Relaxed surfaces of TaF2Te (Immm)

Miller indices refer to the conventional cell with roughly a = 12.3 Å, b = 4.0 Å, c = 6.5 Å. A slab's termination, or an adsorbate's site, needn't be the most stable one. Unless it was free, the lattice is the bulk crystal's, which may come from another functional.

A (100) slab (12 F, 6 Ta and 6 Te atoms), relaxed in r2SCAN+rVV10:
24
Lattice="3.9886 0 0 0 6.3742 0 0 0 31.7246" pbc="T T F"
Te 1.994 0 7.252
F 1.994 3.187 8.286
Ta 1.994 1.444 9.497
F 0 1.753 9.499
F 0 4.622 9.499
Ta 1.994 4.93 9.497
F 1.994 3.187 10.706
Te 1.994 0 11.744
Te 0 3.187 13.615
F 0 0 14.653
F 1.994 1.431 15.862
Ta 0 1.744 15.862
Ta 0 4.63 15.862
F 1.994 4.943 15.862
F 0 0 17.072
Te 0 3.187 18.109
Te 1.994 0 19.981
F 1.994 3.187 21.018
Ta 1.994 1.444 22.228
F 0 1.753 22.225
F 0 4.622 22.225
Ta 1.994 4.93 22.228
F 1.994 3.187 23.438
Te 1.994 0 24.472

A (100) slab (16 F, 8 Ta and 8 Te atoms), relaxed in r2SCAN+rVV10 with the first 12 atoms held:
32
Lattice="3.9886 0 0 0 6.3742 0 0 0 37.9103" pbc="T T F"
F 1.994 1.434 15.862
Ta 0 1.746 15.862
Ta 0 4.628 15.862
F 1.994 4.94 15.862
F 0 0 17.062
Te 0 3.187 18.089
Te 1.994 0 19.821
F 1.994 3.187 20.849
Ta 1.994 1.441 22.048
F 0 1.753 22.048
F 0 4.621 22.048
Ta 1.994 4.933 22.048
Te 1.994 0 7.252
F 1.994 3.187 8.286
Ta 1.994 1.444 9.497
F 0 1.753 9.499
F 0 4.622 9.499
Ta 1.994 4.93 9.497
F 1.994 3.187 10.706
Te 1.994 0 11.744
Te 0 3.187 13.615
F 0 0 14.653
F 1.994 3.187 23.257
Te 1.994 0 24.295
Te 0 3.187 26.166
F 0 0 27.204
F 1.994 1.435 28.411
Ta 0 1.743 28.413
Ta 0 4.631 28.413
F 1.994 4.94 28.411
F 0 0 29.624
Te 0 3.187 30.658
